Relaxed structures from a DFT study of an N vacancy near the interface of Al2O3 on GaN(0001)

They can include metastable forms and reference structures, such as a clean host or a free molecule. Learned potentials proposed many of the starting structures, and made any amorphous part.

A periodic cell (Al52Ga75H4N74O79, charge +2, net moment 1 μB), relaxed in HSE06:
284
Lattice="11.4785 0 0 -0.4415 11.47 0 -0.3313 -0.3754 23.6772" pbc="T T T"
N 7.856 5.498 0.047
N 0.793 10.089 0.042
N 8.737 2.457 0.116
N 2.525 4.006 0.082
N 10.952 4.787 0.132
N 6.538 0.173 0.236
N 0.335 1.687 0.192
N 4.748 6.267 0.169
N 6.96 8.556 0.156
N 3.904 9.366 0.184
N 1.681 7.063 0.267
N 10.041 7.834 0.294
N 9.154 10.891 0.283
Ga 5.159 1.483 0.663
Ga 2.158 2.189 0.68
Ga 7.353 3.738 0.663
Ga 4.317 4.47 0.731
Ga 2.545 10.627 0.731
Ga 8.298 0.73 0.843
Ga 10.472 3.004 0.752
Ga 1.223 5.241 0.789
Ga 9.569 6.008 0.786
Ga 6.554 6.753 0.762
Ga 3.486 7.578 0.801
Ga 0.335 8.363 0.82
Ga 5.667 9.829 0.817
Ga 10.963 11.337 0.789
Ga 8.681 9.088 0.875
N 5.185 1.442 2.666
N 2.111 2.193 2.666
N 10.5 2.966 2.717
N 7.399 3.73 2.678
N 4.317 4.492 2.709
N 6.53 6.79 2.733
N 2.54 10.621 2.709
N 10.953 11.376 2.74
N 8.288 0.691 2.778
N 1.228 5.263 2.767
N 9.605 6.021 2.75
N 3.445 7.568 2.751
N 0.348 8.338 2.766
N 8.723 9.093 2.806
N 5.649 9.857 2.762
Ga 3.437 0.931 3.328
Ga 0.353 1.694 3.343
Ga 5.647 3.211 3.318
Ga 2.571 3.955 3.299
Ga 10.914 4.743 3.33
Ga 7.834 5.5 3.347
Ga 4.767 6.276 3.34
Ga 1.68 7.074 3.336
Ga 6.509 0.185 3.355
Ga 8.722 2.48 3.357
Ga 10.053 7.808 3.375
Ga 6.957 8.571 3.392
Ga 3.874 9.364 3.358
Ga 0.795 10.12 3.39
Ga 9.178 10.884 3.387
N 6.518 0.182 5.314
N 3.424 0.934 5.302
N 0.349 1.693 5.316
N 8.744 2.469 5.327
N 5.646 3.223 5.293
N 2.559 3.965 5.307
N 10.931 4.743 5.337
N 7.851 5.516 5.313
N 4.759 6.289 5.309
N 1.67 7.057 5.334
N 10.064 7.804 5.339
N 6.968 8.587 5.344
N 3.867 9.354 5.322
N 0.784 10.103 5.346
N 9.187 10.879 5.344
Ga 1.233 5.256 5.648
Ga 8.288 0.675 5.948
Ga 5.189 1.443 5.936
Ga 7.41 3.736 5.937
Ga 4.334 4.502 5.905
Ga 9.602 6.033 5.95
Ga 6.534 6.799 5.937
Ga 3.449 7.571 5.933
Ga 5.639 9.87 5.944
Ga 11.387 -0.088 5.982
Ga 2.102 2.183 5.957
Ga 10.507 2.947 5.963
Ga 0.333 8.328 5.97
Ga 8.743 9.093 5.965
Ga 2.546 10.626 5.961
N -0.076 -0.09 7.947
N 8.295 0.661 7.907
N 5.172 1.45 7.891
N 2.086 2.203 7.93
N 10.528 2.95 7.936
N 7.423 3.743 7.896
N 4.314 4.519 7.86
N 9.609 6.026 7.912
N 6.535 6.818 7.889
N 3.429 7.567 7.893
N 0.341 8.302 7.935
N 8.77 9.084 7.922
N 5.636 9.879 7.897
N 2.529 10.622 7.919
Ga 8.715 2.426 8.543
Ga 5.661 3.219 8.503
Ga 4.777 6.304 8.503
Ga 6.981 8.621 8.518
Ga 3.883 9.386 8.542
Ga 6.513 0.197 8.552
Ga 3.436 0.908 8.588
Ga 2.714 3.849 8.614
Ga 7.809 5.535 8.565
Ga 10.057 7.795 8.606
Ga 0.784 10.108 8.622
Ga 9.192 10.873 8.582
Ga 0.346 1.66 8.655
Ga 10.678 4.682 8.68
Ga 1.726 7.241 8.658
N 5.631 3.259 10.42
N 4.786 6.321 10.416
N 6.988 8.671 10.446
N 6.487 0.25 10.495
N 3.397 0.927 10.534
N 8.745 2.457 10.47
N 2.603 3.977 10.51
N 7.816 5.535 10.52
N 10.07 7.75 10.547
N 3.852 9.375 10.474
N 9.22 10.884 10.525
N 0.347 1.631 10.636
N 10.866 4.736 10.573
N 1.701 7.031 10.565
N 0.803 10.011 10.577
Ga 1.22 5.216 11.011
Ga 7.394 3.718 11.059
Ga 4.404 4.564 11.1
Ga 6.519 6.881 11.087
Ga 3.517 7.595 11.11
Ga 8.767 9.114 11.11
Ga 5.634 9.928 11.075
Ga 8.278 0.668 11.175
Ga 5.153 1.52 11.168
Ga 2.121 2.193 11.238
Ga 10.468 2.898 11.19
Ga 2.539 10.61 11.222
Ga 9.515 6.042 11.317
Ga 0.322 8.248 11.292
Ga -0.514 11.258 11.316
H 8.321 0.634 12.711
O 1.085 5.044 12.827
O 6.597 7.404 12.839
O 4.793 1.947 12.923
O 7.313 3.367 12.867
O 4.774 4.781 12.927
O 3.894 7.512 12.894
O 9.087 8.958 12.925
O 5.319 10.006 12.879
O 1.838 2.481 13.049
O 10.387 3.012 13.091
O 9.035 6.136 13.147
O -0.24 10.702 13.096
O 2.552 10.832 13.089
O 0.235 7.845 13.164
Al 8.15 7.682 13.693
Al 5.6 3.295 13.759
Al 0.5 3.61 13.815
Al 5.308 8.401 13.828
Al 8.701 2.908 13.913
Al 4.048 6.079 13.93
Al 0.846 6.38 13.963
Al 4.153 10.906 13.958
Al 10.57 9.206 14.1
Al 1.131 11.127 14.329
Al 2.834 2.395 14.544
O 8.66 1.325 14.747
O -0.277 5.22 14.829
O 2.446 6.188 14.754
Al 9.342 5.744 14.942
O 6.973 8.635 14.858
O 5.537 0.488 15.006
O 4.13 3.576 15
O 4.26 9.434 14.983
O 5.097 6.878 15.062
O 9.643 7.632 15.104
O 3.056 0.729 15.201
O 0.426 0.776 15.194
O 6.68 2.978 15.213
O 8.975 4.03 15.19
O 0.699 9.605 15.233
O 9.445 10.256 15.221
Al 10.151 0.512 15.384
O 1.359 3.139 15.36
Al 7.033 1.169 15.595
O 7.532 5.955 15.664
Al 7.968 9.649 15.951
Al 6.509 7.335 16.14
Al 7.46 4.231 16.296
Al 4.512 0.844 16.506
Al 2.44 6.503 16.503
Al -0.141 5.092 16.642
O 7.26 11.102 16.56
Al 0.627 1.991 16.654
Al 4.338 3.956 16.734
Al 4.079 9.169 16.674
O 10.329 1.485 16.834
O 0.747 6.557 16.832
O 2.604 8.222 16.841
Al 0.968 9.053 16.889
O 9.741 5.83 16.953
Al 9.611 7.612 17.044
O 7.966 8.281 17.085
O 6.155 1.446 17.201
O 3.808 2.361 17.28
O 5.916 4.519 17.365
O 3.217 5.21 17.411
O 5.33 8.06 17.359
O 10.754 8.906 17.441
O 0.035 3.589 17.516
O 3.984 10.763 17.468
O 8.505 3.833 17.775
Al 9.54 2.462 18.037
Al 7.141 0.369 18.081
O 1.513 1.407 18.135
O 1.541 9.843 18.468
Al 9.059 5.361 18.707
O 8.493 1.184 18.758
Al 3.28 2.317 18.967
O 9.688 7.205 18.998
Al 5.066 7.685 19.074
Al 10.279 9.331 19.118
Al 1.535 -0.026 19.204
Al 5.883 4.639 19.195
O 5.907 10.798 19.256
O -0.631 11.04 19.309
Al 0.308 3.476 19.389
O 2.134 3.68 19.375
Al 2.921 5.325 19.38
O 4.64 6.015 19.42
O 1.657 6.646 19.443
O 3.739 8.818 19.433
O 8.687 10.127 19.381
Al 4.092 10.656 19.367
O 10.553 2.211 19.498
O 10.7 4.961 19.463
O 3.388 0.602 19.606
Al 9.86 0.513 19.689
O 4.798 3.276 19.668
O 7.526 5.202 19.709
Al 1.932 8.449 19.651
Al -0.209 6.671 19.825
O 6.49 8.105 19.948
Al 7.112 9.694 19.876
O 0.099 8.505 20.085
O 1.578 -0.287 21.139
O 0.529 3.624 21.32
O 3.036 5.147 21.308
O 3.974 10.624 21.328
O 9.319 0.638 21.42
O 6.727 2.098 21.352
Al 5.232 2.944 21.542
O 5.798 4.772 21.538
O 2.029 8.644 21.473
O 3.404 2.286 21.56
O 8.956 3.861 21.595
Al 7.594 5.13 21.642
O 10.776 6.322 21.567
O 7.239 9.759 21.646
Al 3.161 0.456 21.667
O 8.013 6.919 21.734
O 4.826 7.644 21.75
O 10.028 9.265 21.756
Al 0.472 9.592 21.763
Al 8.34 2.138 21.901
Al 2.233 3.646 21.852
Al 10.601 4.523 21.911
Al 6.627 8.071 21.887
Al 4.475 5.899 21.977
Al 3.657 9.004 21.998
Al 9.62 7.53 22.141
Al 8.763 10.48 22.137
H -0.022 1.288 22.85
H 6.243 -0.235 22.894
H 1.344 6.71 22.926
N 3.092 0.51 23.653
N 5.26 2.864 23.659

A periodic cell (Al52Ga75H4N74O79, charge +1), relaxed in HSE06:
284
Lattice="11.4785 0 0 -0.4415 11.47 0 -0.3313 -0.3754 23.6772" pbc="T T T"
N 7.86 5.5 0.047
N 0.793 10.089 0.041
N 8.741 2.459 0.118
N 2.525 4.007 0.079
N 10.954 4.787 0.129
N 6.539 0.174 0.237
N 0.336 1.689 0.199
N 4.747 6.268 0.173
N 6.962 8.557 0.155
N 3.903 9.366 0.187
N 1.683 7.064 0.262
N 10.044 7.833 0.295
N 9.155 10.892 0.282
Ga 5.159 1.485 0.67
Ga 2.159 2.195 0.694
Ga 7.354 3.74 0.67
Ga 4.312 4.471 0.744
Ga 2.545 10.629 0.738
Ga 8.3 0.732 0.849
Ga 10.475 3.01 0.768
Ga 1.225 5.244 0.794
Ga 9.575 6.005 0.797
Ga 6.556 6.753 0.767
Ga 3.482 7.577 0.814
Ga 0.34 8.36 0.83
Ga 5.667 9.83 0.822
Ga 10.965 11.338 0.795
Ga 8.683 9.087 0.879
N 5.185 1.444 2.667
N 2.112 2.203 2.674
N 10.503 2.975 2.727
N 7.397 3.731 2.678
N 4.309 4.493 2.715
N 6.532 6.79 2.733
N 2.541 10.624 2.709
N 10.954 11.376 2.741
N 8.289 0.694 2.78
N 1.229 5.265 2.751
N 9.614 6.017 2.757
N 3.439 7.566 2.758
N 0.354 8.333 2.772
N 8.724 9.094 2.806
N 5.648 9.857 2.763
Ga 3.434 0.937 3.336
Ga 5.642 3.216 3.325
Ga 2.555 3.973 3.337
Ga 4.766 6.277 3.349
Ga 6.508 0.188 3.362
Ga 0.354 1.697 3.353
Ga 8.725 2.486 3.365
Ga 10.939 4.75 3.369
Ga 7.839 5.501 3.354
Ga 1.676 7.052 3.373
Ga 10.056 7.807 3.383
Ga 6.957 8.572 3.398
Ga 3.871 9.363 3.366
Ga 0.797 10.116 3.397
Ga 9.179 10.886 3.393
N 6.518 0.184 5.316
N 3.422 0.938 5.303
N 0.348 1.692 5.317
N 8.743 2.473 5.329
N 5.643 3.226 5.294
N 2.546 3.98 5.323
N 7.854 5.517 5.313
N 4.762 6.291 5.309
N 1.668 7.043 5.348
N 10.063 7.807 5.339
N 6.967 8.589 5.345
N 3.865 9.357 5.323
N 0.785 10.102 5.346
N 9.186 10.882 5.345
N 10.949 4.749 5.354
Ga 5.187 1.448 5.942
Ga 7.407 3.738 5.945
Ga 4.326 4.504 5.916
Ga 1.236 5.259 5.887
Ga 6.535 6.798 5.942
Ga 3.444 7.57 5.943
Ga 11.39 -0.088 5.987
Ga 8.289 0.68 5.955
Ga 2.101 2.193 5.967
Ga 10.509 2.954 5.972
Ga 9.608 6.03 5.957
Ga 0.339 8.324 5.979
Ga 8.744 9.094 5.968
Ga 5.636 9.871 5.952
Ga 2.545 10.63 5.969
N -0.072 -0.1 7.947
N 8.295 0.67 7.911
N 5.17 1.454 7.891
N 2.084 2.224 7.931
N 10.529 2.958 7.938
N 7.41 3.744 7.898
N 4.298 4.522 7.863
N 9.621 6.02 7.913
N 6.545 6.815 7.889
N 3.419 7.563 7.896
N 0.351 8.288 7.936
N 8.768 9.088 7.921
N 5.628 9.879 7.901
N 2.528 10.634 7.92
Ga 8.726 2.449 8.539
Ga 5.631 3.232 8.502
Ga 2.575 3.984 8.542
Ga 4.776 6.304 8.489
Ga 6.978 8.62 8.514
Ga 3.862 9.372 8.538
Ga 6.509 0.202 8.551
Ga 3.423 0.937 8.583
Ga 0.348 1.661 8.637
Ga 10.842 4.729 8.613
Ga 7.834 5.528 8.559
Ga 1.686 7.063 8.583
Ga 10.062 7.792 8.591
Ga 0.793 10.081 8.615
Ga 9.193 10.878 8.578
N 5.626 3.26 10.422
N 4.785 6.323 10.406
N 6.988 8.672 10.443
N 6.484 0.252 10.495
N 3.393 0.931 10.532
N 8.741 2.461 10.469
N 2.591 3.986 10.486
N 7.816 5.536 10.515
N 1.697 7.022 10.544
N 10.069 7.753 10.537
N 3.849 9.377 10.473
N 9.217 10.887 10.522
N 0.343 1.634 10.624
N 10.877 4.743 10.551
N 0.802 10.013 10.573
Ga 7.389 3.721 11.049
Ga 1.222 5.218 11.014
Ga 4.382 4.563 11.072
Ga 6.515 6.878 11.072
Ga 3.499 7.591 11.083
Ga 8.77 9.113 11.095
Ga 5.63 9.927 11.062
Ga 8.278 0.674 11.166
Ga 5.146 1.524 11.164
Ga 2.119 2.212 11.205
Ga 10.47 2.916 11.156
Ga 2.537 10.615 11.21
Ga 9.525 6.033 11.286
Ga 0.333 8.238 11.259
Ga -0.512 11.264 11.3
H 8.32 0.642 12.704
O 1.089 5.04 12.834
O 6.593 7.397 12.83
O 4.791 1.942 12.929
O 7.311 3.372 12.865
O 4.758 4.777 12.913
O 3.888 7.511 12.877
O 9.083 8.961 12.918
O 5.324 10.002 12.872
O 1.839 2.477 13.033
O 10.389 3.014 13.076
O 9.037 6.138 13.133
O -0.241 10.706 13.09
O 2.554 10.836 13.087
O 0.233 7.849 13.153
Al 5.597 3.303 13.746
Al 8.148 7.679 13.671
Al 0.505 3.6 13.796
Al 5.301 8.393 13.808
Al 8.711 2.907 13.891
Al 4.036 6.079 13.912
Al 4.159 10.9 13.944
Al 0.839 6.383 13.95
Al 10.572 9.206 14.076
Al 1.131 11.13 14.314
Al 2.839 2.397 14.523
O 8.658 1.331 14.743
O -0.284 5.229 14.827
O 2.438 6.198 14.752
O 6.972 8.629 14.848
Al 9.34 5.742 14.922
O 5.535 0.479 15.004
O 4.125 3.581 14.996
O 5.09 6.873 15.049
O 4.257 9.427 14.973
O 9.644 7.629 15.098
O 3.05 0.739 15.205
O 0.423 0.778 15.182
O 6.665 2.978 15.213
O 8.971 4.028 15.178
O 0.704 9.613 15.229
O 9.446 10.254 15.211
O 1.358 3.138 15.349
Al 10.148 0.509 15.371
Al 7.028 1.172 15.585
O 7.528 5.951 15.657
Al 7.968 9.645 15.936
Al 6.505 7.331 16.123
Al 7.46 4.228 16.286
Al 4.506 0.843 16.497
Al 2.431 6.498 16.501
O 7.261 11.098 16.549
Al 0.629 1.984 16.639
Al -0.151 5.084 16.635
Al 4.34 3.957 16.727
Al 4.075 9.165 16.663
O 10.33 1.471 16.829
O 2.596 8.221 16.838
O 0.746 6.535 16.858
Al 0.969 9.07 16.885
O 9.734 5.829 16.953
Al 9.612 7.612 17.028
O 7.967 8.28 17.076
O 6.154 1.439 17.196
O 3.814 2.363 17.283
O 5.328 8.057 17.349
O 5.918 4.518 17.364
O 3.222 5.212 17.408
O 10.758 8.904 17.437
O 0.02 3.577 17.508
O 3.98 10.759 17.46
O 8.506 3.827 17.768
Al 9.549 2.46 18.027
Al 7.145 0.363 18.07
O 1.508 1.402 18.126
O 1.543 9.847 18.468
Al 9.059 5.36 18.699
O 8.495 1.181 18.75
Al 3.291 2.32 18.97
O 9.69 7.212 18.996
Al 5.066 7.684 19.065
Al 10.275 9.32 19.116
Al 1.532 -0.024 19.203
Al 5.886 4.64 19.192
O 5.906 10.797 19.248
O -0.633 11.033 19.31
Al 0.308 3.474 19.382
O 2.135 3.68 19.364
Al 2.925 5.324 19.376
O 4.644 6.015 19.415
O 1.663 6.646 19.45
O 3.739 8.817 19.426
O 8.684 10.124 19.375
Al 4.089 10.655 19.36
O 10.555 2.208 19.495
O 10.703 4.962 19.452
O 3.388 0.602 19.601
Al 1.934 8.449 19.65
Al 9.858 0.51 19.684
O 4.803 3.277 19.672
O 7.53 5.202 19.706
Al -0.207 6.669 19.819
O 6.487 8.105 19.945
Al 7.11 9.694 19.874
O 0.103 8.504 20.082
O 1.579 -0.284 21.137
O 0.532 3.627 21.314
O 3.042 5.143 21.305
O 3.973 10.623 21.325
O 9.317 0.636 21.416
O 6.729 2.101 21.356
O 5.801 4.777 21.539
O 2.031 8.648 21.47
O 3.404 2.286 21.555
Al 5.235 2.948 21.551
O 8.959 3.861 21.592
Al 7.597 5.131 21.647
O 10.775 6.319 21.56
O 7.239 9.759 21.643
Al 3.161 0.456 21.671
O 8.014 6.921 21.731
O 4.825 7.644 21.749
O 10.027 9.263 21.753
Al 0.473 9.593 21.765
Al 8.342 2.139 21.906
Al 2.234 3.646 21.857
Al 10.604 4.521 21.916
Al 6.626 8.071 21.89
Al 4.475 5.899 21.985
Al 3.657 9.005 22.004
Al 9.622 7.527 22.144
Al 8.764 10.479 22.138
H 6.244 -0.232 22.895
H -0.02 1.294 22.857
H 1.348 6.716 22.92
N 3.092 0.513 23.654
N 5.259 2.867 23.659

A periodic cell (Al52Ga75H4N74O79, net moment 1 μB), relaxed in HSE06:
284
Lattice="11.4785 0 0 -0.4415 11.47 0 -0.3313 -0.3754 23.6772" pbc="T T T"
N 7.871 5.494 0.046
N 0.801 10.082 0.043
N 8.751 2.453 0.12
N 2.535 3.998 0.069
N 10.963 4.78 0.125
N 6.549 0.166 0.24
N 0.339 1.682 0.193
N 4.757 6.265 0.167
N 6.969 8.552 0.155
N 3.912 9.359 0.187
N 1.691 7.059 0.255
N 10.052 7.827 0.296
N 9.162 10.886 0.283
Ga 5.168 1.478 0.671
Ga 2.165 2.184 0.686
Ga 7.365 3.734 0.677
Ga 4.325 4.465 0.735
Ga 2.553 10.62 0.744
Ga 10.485 3.007 0.778
Ga 1.234 5.237 0.794
Ga 9.587 5.997 0.808
Ga 6.565 6.747 0.773
Ga 3.488 7.568 0.82
Ga 0.35 8.35 0.839
Ga 5.674 9.823 0.832
Ga 10.973 11.332 0.801
Ga 8.309 0.728 0.858
Ga 8.692 9.081 0.885
N 5.195 1.436 2.662
N 2.12 2.181 2.652
N 10.516 2.974 2.731
N 7.413 3.725 2.678
N 4.332 4.486 2.692
N 1.245 5.251 2.735
N 6.543 6.783 2.734
N 2.548 10.61 2.709
N 10.961 11.367 2.744
N 8.298 0.691 2.785
N 9.629 6.007 2.762
N 3.443 7.554 2.758
N 0.363 8.319 2.776
N 8.73 9.088 2.809
N 5.653 9.849 2.769
Ga 3.442 0.925 3.335
Ga 5.656 3.209 3.325
Ga 2.575 3.955 3.313
Ga 6.517 0.18 3.371
Ga 0.362 1.692 3.358
Ga 8.742 2.484 3.381
Ga 10.968 4.748 3.401
Ga 7.853 5.495 3.365
Ga 4.773 6.268 3.354
Ga 1.681 7.025 3.399
Ga 10.064 7.799 3.394
Ga 6.964 8.564 3.408
Ga 3.874 9.345 3.379
Ga 0.803 10.103 3.404
Ga 9.186 10.88 3.403
N 2.602 3.926 5.247
N 6.527 0.174 5.321
N 3.436 0.912 5.295
N 0.351 1.689 5.318
N 8.763 2.474 5.341
N 5.669 3.211 5.286
N 7.863 5.514 5.318
N 4.765 6.285 5.309
N 10.062 7.806 5.344
N 3.865 9.335 5.334
N 0.785 10.092 5.349
N 10.989 4.756 5.37
N 1.663 7.008 5.355
N 6.969 8.584 5.351
N 9.187 10.879 5.35
Ga 5.193 1.441 5.942
Ga 2.118 2.179 5.949
Ga 4.341 4.486 5.903
Ga 11.393 -0.089 5.992
Ga 8.296 0.684 5.968
Ga 10.533 2.978 5.999
Ga 7.42 3.736 5.957
Ga 1.322 5.186 6.008
Ga 9.629 6.021 5.973
Ga 6.535 6.791 5.952
Ga 3.422 7.545 5.966
Ga 0.346 8.302 5.987
Ga 8.745 9.09 5.979
Ga 5.632 9.862 5.963
Ga 2.546 10.614 5.974
N 4.322 4.514 7.848
N -0.087 -0.08 7.949
N 8.29 0.691 7.922
N 5.168 1.453 7.889
N 2.087 2.204 7.912
N 7.406 3.747 7.908
N 9.578 6.043 7.921
N 6.516 6.824 7.896
N 3.349 7.536 7.92
N 0.319 8.317 7.94
N 8.744 9.106 7.93
N 5.605 9.879 7.91
N 2.518 10.631 7.923
N 10.546 3.027 7.966
Ga 2.521 4.035 8.407
Ga 8.746 2.481 8.546
Ga 5.624 3.232 8.505
Ga 4.741 6.303 8.486
Ga 6.958 8.625 8.52
Ga 3.829 9.348 8.542
Ga 6.5 0.207 8.557
Ga 3.416 0.939 8.574
Ga 0.339 1.691 8.623
Ga 7.816 5.538 8.563
Ga 1.571 7.006 8.627
Ga 10.039 7.805 8.595
Ga 0.776 10.092 8.612
Ga 9.182 10.893 8.583
Ga 10.907 4.849 8.661
N 5.603 3.264 10.433
N 2.552 4.012 10.411
N 4.759 6.335 10.408
N 6.461 0.264 10.507
N 3.377 0.94 10.527
N 8.719 2.467 10.48
N 7.786 5.547 10.526
N 10.045 7.766 10.549
N 6.966 8.682 10.452
N 3.833 9.387 10.478
N 9.198 10.898 10.531
N 0.319 1.645 10.616
N 10.823 4.752 10.627
N 1.68 7.051 10.606
N 0.781 10.028 10.575
Ga 7.367 3.731 11.05
Ga 4.337 4.571 11.041
Ga 1.188 5.232 11.001
Ga 2.096 2.242 11.147
Ga 6.486 6.885 11.072
Ga 3.475 7.603 11.093
Ga 8.75 9.123 11.1
Ga 5.607 9.937 11.066
Ga 8.257 0.685 11.169
Ga 5.115 1.535 11.174
Ga 10.448 2.927 11.164
Ga 2.518 10.624 11.201
Ga 9.497 6.04 11.301
Ga 0.311 8.254 11.271
Ga -0.527 11.279 11.296
H 8.295 0.647 12.71
O 1.11 5.029 12.838
O 6.571 7.408 12.835
O 7.3 3.372 12.872
O 4.738 4.783 12.897
O 3.882 7.525 12.889
O 9.061 8.971 12.928
O 5.305 10.015 12.881
O 4.739 1.965 12.956
O 1.847 2.469 12.992
O 10.395 2.993 13.099
O -0.258 10.703 13.092
O 2.539 10.831 13.083
O 9.007 6.15 13.153
O 0.205 7.849 13.172
Al 5.595 3.324 13.744
Al 8.125 7.687 13.671
Al 0.529 3.578 13.777
Al 5.283 8.404 13.808
Al 8.713 2.912 13.893
Al 4.029 6.083 13.908
Al 0.837 6.377 13.938
Al 4.136 10.912 13.957
Al 10.559 9.2 14.078
Al 1.122 11.117 14.303
Al 2.894 2.381 14.448
O 8.661 1.337 14.753
O -0.287 5.244 14.834
O 2.432 6.206 14.754
Al 9.335 5.753 14.925
O 6.96 8.634 14.857
O 5.548 0.478 15.004
O 4.134 3.595 14.995
O 4.246 9.435 14.982
O 5.079 6.872 15.058
O 9.631 7.64 15.113
O 3.08 0.731 15.184
O 0.437 0.77 15.183
O 6.661 2.982 15.217
O 8.962 4.039 15.178
O 0.703 9.607 15.234
O 9.446 10.261 15.219
O 1.396 3.118 15.315
Al 10.16 0.516 15.366
Al 7.033 1.178 15.585
O 7.521 5.956 15.678
Al 7.968 9.647 15.937
Al 6.494 7.335 16.125
Al 7.457 4.23 16.288
Al 4.515 0.848 16.494
Al 2.433 6.503 16.499
Al 0.657 1.996 16.619
Al -0.147 5.105 16.635
O 7.261 11.098 16.551
Al 4.336 3.959 16.724
Al 4.074 9.17 16.67
O 10.347 1.494 16.814
O 2.602 8.222 16.847
O 0.748 6.557 16.87
Al 0.966 9.053 16.884
O 9.733 5.837 16.961
Al 9.603 7.619 17.033
O 7.961 8.291 17.088
O 6.16 1.442 17.2
O 3.822 2.363 17.286
O 5.915 4.513 17.37
O 3.22 5.216 17.41
O 5.327 8.061 17.355
O 10.754 8.907 17.443
O 0.062 3.594 17.491
O 3.987 10.764 17.465
O 8.511 3.826 17.768
Al 9.549 2.455 18.018
Al 7.149 0.361 18.069
O 1.514 1.401 18.12
O 1.544 9.843 18.467
O 8.504 1.175 18.743
Al 9.064 5.36 18.699
Al 3.307 2.319 18.975
O 9.691 7.215 19.005
Al 5.071 7.683 19.07
Al 10.28 9.32 19.122
Al 1.539 -0.024 19.195
Al 5.893 4.636 19.197
O 5.914 10.796 19.252
O -0.627 11.034 19.311
Al 0.32 3.476 19.366
O 2.149 3.677 19.366
O 10.713 4.963 19.438
Al 2.93 5.325 19.375
O 4.65 6.013 19.416
O 3.744 8.817 19.426
O 8.691 10.126 19.381
Al 4.096 10.654 19.362
O 10.562 2.212 19.481
O 1.669 6.645 19.454
O 3.394 0.599 19.6
Al 1.939 8.449 19.65
Al 9.867 0.512 19.683
O 4.816 3.27 19.677
O 7.537 5.199 19.707
Al -0.203 6.668 19.817
O 6.495 8.103 19.945
Al 7.118 9.691 19.874
O 0.11 8.502 20.084
O 1.585 -0.289 21.135
O 6.743 2.096 21.349
O 0.539 3.627 21.303
O 3.051 5.14 21.302
O 3.981 10.619 21.323
O 9.328 0.635 21.415
O 3.411 2.28 21.549
O 5.81 4.774 21.537
O 2.04 8.647 21.47
Al 5.248 2.941 21.558
O 8.968 3.857 21.588
O 10.778 6.313 21.556
O 7.246 9.758 21.643
Al 3.167 0.451 21.673
Al 7.606 5.128 21.654
O 8.021 6.919 21.731
O 4.832 7.642 21.744
O 10.033 9.259 21.752
Al 0.481 9.59 21.771
Al 8.352 2.136 21.912
Al 2.241 3.641 21.851
Al 10.613 4.515 21.919
Al 6.634 8.069 21.894
Al 4.484 5.896 21.984
Al 3.665 9.002 22.008
Al 9.63 7.522 22.148
Al 8.771 10.477 22.14
H 6.258 -0.244 22.899
H -0.027 1.285 22.851
H 1.357 6.715 22.914
N 3.102 0.502 23.648
N 5.272 2.858 23.649
